Relaxed surfaces of CuNi3Ga (Pnma)

Miller indices refer to the conventional cell with roughly a = 5.0 Å, b = 3.6 Å, c = 12.5 Å. A slab's termination, or an adsorbate's site, needn't be the most stable one. Unless it was free, the lattice is the bulk crystal's, which may come from another functional.

A (111) slab (16 Cu, 16 Ga and 48 Ni atoms, net moment 10.2 μB), relaxed in r2SCAN with the first 30 atoms held:
80
Lattice="6.1575 0 0 2.1236 12.692 0 0 0 25.3342" pbc="T T F"
Ni 6.291 2.041 10.78
Ni 2.14 5.808 10.874
Ni 4.017 9.619 10.881
Ni 4.157 0.692 11.165
Ga 1.974 8.258 11.33
Ga 6.307 4.434 11.36
Ni 4.124 12 11.525
Ni 4.264 3.073 11.809
Ni 6.141 6.884 11.817
Ni 1.99 10.651 11.91
Ga 2.167 1.702 12.216
Cu 4.138 5.507 12.293
Ni 6.034 9.3 12.309
Cu 6.155 0.324 12.568
Ni 2.15 4.1 12.772
Ni 4.007 7.917 12.766
Cu 6.16 11.693 12.97
Ni 6.281 2.717 13.229
Cu 2.019 6.51 13.246
Ga 3.991 10.315 13.322
Ni 4.167 1.366 13.628
Ni 6.174 5.133 13.722
Ni 1.893 8.944 13.729
Ni 2.033 0.017 14.013
Ga 4.184 3.759 14.208
Ga 6.008 7.583 14.178
Ni 2.001 11.325 14.373
Ni 2.14 2.398 14.657
Ni 4.018 6.209 14.664
Ni 6.024 9.976 14.758
Ni 6.194 5.38 7.229
Ni 2.022 9.325 7.299
Cu 2.107 0.3 7.376
Cu 6.264 7.832 7.604
Ga 2.049 11.711 7.627
Ni 4.272 4.076 7.672
Ni 2.238 2.723 8.034
Ni 4.252 6.47 8.085
Ni 6.161 10.309 8.089
Ni 6.306 1.346 8.357
Ga 2.213 5.151 8.4
Ga 4.138 8.919 8.403
Ni 6.255 12.663 8.682
Ni 6.366 3.727 8.921
Ni 2.151 7.531 8.936
Ni 4.103 11.277 9.044
Ga 4.308 2.319 9.32
Cu 6.281 6.198 9.482
Ni 2.015 9.976 9.512
Cu 2.138 0.978 9.732
Ni 4.249 4.767 9.932
Ni 6.122 8.609 9.942
Cu 2.13 12.364 10.136
Ni 2.236 3.405 10.36
Cu 4.143 7.198 10.414
Ga 6.109 11.007 10.488
Ga 6.199 1.019 15.049
Cu 2.004 4.812 15.108
Ni 3.911 8.612 15.165
Cu 6.159 12.354 15.386
Ni 6.168 3.423 15.589
Ni 1.895 7.232 15.596
Cu 4.022 11.029 15.798
Ni 4.134 2.085 16.145
Cu 6.044 5.854 16.16
Ga 1.834 9.676 16.208
Ni 2.073 0.724 16.483
Ni 4.037 4.477 16.566
Ni 5.939 8.273 16.595
Ni 2.04 12.015 16.849
Ga 2.085 3.065 17.112
Ga 3.982 6.875 17.126
Ni 6 10.648 17.172
Ni 6.179 1.674 17.401
Ni 1.971 5.523 17.397
Ni 3.893 9.278 17.489
Ga 4.13 0.325 17.825
Ni 1.843 7.872 17.817
Cu 6.093 4.1 17.856
Cu 4.075 11.728 18.156

A (113) slab (20 Cu, 20 Ga and 60 Ni atoms, net moment 13.7 μB), relaxed in r2SCAN:
100
Lattice="6.1575 0 0 0.2134 15.1531 0 0 0 25.88" pbc="T T F"
Ni 0.451 7.542 7.257
Ni 2.465 8.873 7.392
Ni 4.516 10.258 7.49
Ni 0.314 11.684 7.55
Cu 2.398 13.22 7.565
Ga 0.087 0.933 7.748
Ni 4.409 14.652 7.727
Ni 2.112 2.353 7.896
Ga 4.18 3.789 8.003
Cu 0.22 5.201 8.066
Cu 2.39 6.505 8.183
Ga 4.489 7.96 8.347
Ni 0.395 9.504 8.537
Ga 2.428 10.954 8.603
Ni 4.438 12.381 8.664
Cu 0.317 13.793 8.76
Ni 2.101 0.11 8.889
Ni 4.165 1.555 8.962
Ni 0.073 2.963 9.093
Ni 2.202 4.341 9.263
Ni 4.39 5.761 9.402
Ni 0.344 7.168 9.584
Ni 2.425 8.593 9.726
Ni 4.436 10.046 9.835
Cu 0.278 11.554 9.964
Ni 2.309 12.996 10.017
Ga 4.32 14.429 10.129
Ni 6.154 0.699 10.206
Ga 2.09 2.113 10.337
Cu 4.254 3.53 10.516
Cu 0.217 4.915 10.595
Ga 2.396 6.323 10.778
Ni 4.464 7.763 10.895
Ga 0.342 9.193 11.03
Ni 2.332 10.652 11.091
Cu 4.342 12.105 11.197
Ni 6.344 13.59 11.306
Ni 2.224 15.031 11.401
Ni 4.126 1.275 11.522
Ni 0.091 2.676 11.656
Ni 2.25 4.096 11.831
Ni 4.385 5.501 11.965
Ni 0.331 6.901 12.084
Ni 2.361 8.353 12.194
Cu 4.343 9.837 12.305
Ni 0.188 11.29 12.409
Ga 2.186 12.735 12.474
Ni 4.234 14.165 12.589
Ga 6.119 0.441 12.72
Cu 2.127 1.854 12.881
Cu 4.244 3.234 12.999
Ga 0.252 4.647 13.16
Ni 2.351 6.076 13.291
Ga 4.398 7.506 13.406
Ni 0.239 8.951 13.471
Cu 2.242 10.404 13.575
Ni 4.224 11.888 13.686
Ni 6.253 13.34 13.796
Ni 2.199 14.74 13.915
Ni 4.121 0.992 14.049
Ni 0.122 2.412 14.224
Ni 2.245 3.813 14.358
Ni 4.361 5.21 14.479
Ni 0.24 6.651 14.574
Cu 2.242 8.136 14.683
Ni 4.252 9.589 14.789
Ga 6.242 11.048 14.85
Ni 2.12 12.478 14.985
Ga 4.188 13.918 15.102
Cu 6.154 0.173 15.285
Cu 2.117 1.557 15.364
Ga 4.281 2.975 15.543
Ni 0.217 4.389 15.674
Ga 2.265 5.812 15.751
Ni 4.275 7.245 15.863
Cu 0.149 8.687 15.916
Ni 2.148 10.195 16.045
Ni 4.159 11.648 16.154
Ni 6.24 13.073 16.296
Ni 2.194 14.48 16.478
Ni 4.169 0.747 16.617
Ni 0.14 2.125 16.787
Ni 2.206 3.533 16.918
Ni 4.27 4.978 16.99
Cu 0.109 6.448 17.12
Ni 2.146 7.86 17.216
Ga 4.157 9.287 17.277
Ni 6.189 10.737 17.343
Ga 2.096 12.281 17.533
Cu 4.195 13.736 17.697
Cu 6.364 15.04 17.814
Ga 2.19 1.298 17.877
Ni 4.259 2.735 17.984
Ga 0.127 4.155 18.132
Ni 2.175 5.589 18.153
Cu 4.187 7.021 18.315
Ni 6.27 8.557 18.33
Ni 2.069 9.983 18.39
Ni 4.119 11.368 18.488
Ni 6.133 12.699 18.623

A (001) slab (4 Cu, 4 Ga and 12 Ni atoms, net moment 3.2 μB), relaxed in r2SCAN with the first 8 atoms held:
20
Lattice="3.6161 0 0 0 4.9838 0 0 0 25.2659" pbc="T T F"
Ni 0.904 0.676 10.757
Cu 0.904 3.145 10.791
Cu 2.712 1.838 11.987
Ni 2.712 4.308 12.021
Ga 0.904 0.471 13.246
Ni 0.904 2.983 13.245
Ni 2.712 1.683 14.467
Ni 2.712 4.175 14.486
Ga 2.712 2.072 7.117
Ni 2.712 4.57 7.155
Ni 0.904 0.831 8.255
Ni 0.904 3.298 8.262
Ni 2.712 1.994 9.555
Ga 2.712 4.505 9.562
Ni 0.904 0.467 15.712
Ga 0.904 2.945 15.674
Ni 2.712 1.755 16.985
Cu 2.712 4.277 17.027
Cu 0.904 0.507 18.146
Ni 0.904 2.955 18.054

A (112) slab (16 Cu, 16 Ga and 48 Ni atoms, net moment 12.3 μB), relaxed in r2SCAN:
80
Lattice="6.1575 0 0 -1.9102 13.6669 0 0 0 24.6021" pbc="T T F"
Ga 2.059 12.145 7.247
Cu 4.215 13.485 7.17
Ni 0.005 10.715 7.384
Ga 4.135 9.279 7.48
Ni 2.084 7.869 7.712
Cu 0.074 6.428 7.786
Ni 4.141 4.921 8.022
Ni 2.178 3.541 8.166
Ni 4.179 0.668 8.338
Ni 0.098 2.079 8.276
Ni 0.097 12.913 8.393
Ni 4.122 11.482 8.483
Ni 2.054 10.1 8.58
Ni -0.009 8.671 8.75
Cu 4.154 7.199 8.871
Ni 2.109 5.8 9.017
Ga 0.086 4.35 9.173
Ni 4.207 2.912 9.335
Ga 2.166 1.452 9.418
Cu 0.01 0.031 9.606
Ga -0.012 10.902 9.829
Cu 2.14 12.322 9.761
Ni 4.051 9.472 9.949
Ga 2 8.062 10.123
Ni -0.011 6.624 10.238
Cu 4.111 5.2 10.428
Ni 2.104 3.711 10.544
Ni 0.074 2.289 10.682
Ni 4.138 0.88 10.823
Ni 0.126 13.133 10.94
Ni 4.137 11.677 11.03
Ni 2.02 10.275 11.143
Ni -0.086 8.871 11.266
Ni 4.035 7.444 11.418
Cu 2.028 5.964 11.563
Ni 0.006 4.529 11.69
Ga 4.152 3.102 11.89
Ni 2.099 1.675 11.996
Ga 0.017 0.24 12.138
Cu 2.113 12.48 12.239
Cu 0.01 11.093 12.363
Ga 4.017 9.666 12.464
Ni 1.935 8.231 12.606
Ga -0.118 6.804 12.712
Ni 4.028 5.377 12.912
Cu 2.006 3.942 13.039
Ni -0.001 2.463 13.184
Ni 4.12 1.036 13.336
Ni 0.103 13.298 13.459
Ni 4.144 11.896 13.572
Ni 1.997 10.44 13.662
Ni -0.104 9.026 13.78
Ni 3.96 7.618 13.92
Ni 1.93 6.195 14.058
Cu -0.077 4.706 14.174
Ni 4.045 3.283 14.364
Ga 2.034 1.844 14.479
Ni -0.017 0.434 14.653
Cu -0.017 11.251 14.841
Ga 2.135 12.671 14.773
Cu 4.024 9.876 14.996
Ga 1.868 8.454 15.184
Ni -0.173 6.995 15.267
Ga 3.948 5.556 15.429
Ni 1.925 4.106 15.585
Cu -0.121 2.707 15.731
Ni 4.043 1.235 15.853
Ni 0.07 13.473 16.022
Ni 4.159 12.091 16.119
Ni 2.026 10.66 16.209
Ni 3.936 7.827 16.326
Ni -0.145 9.238 16.264
Ni 1.856 6.365 16.436
Ni -0.107 4.985 16.581
Cu 3.96 3.478 16.816
Ni 1.95 2.037 16.89
Ga 6.056 0.627 17.122
Ni 2.119 12.858 17.218
Cu 4.066 10.088 17.432
Ga 0.065 11.428 17.356
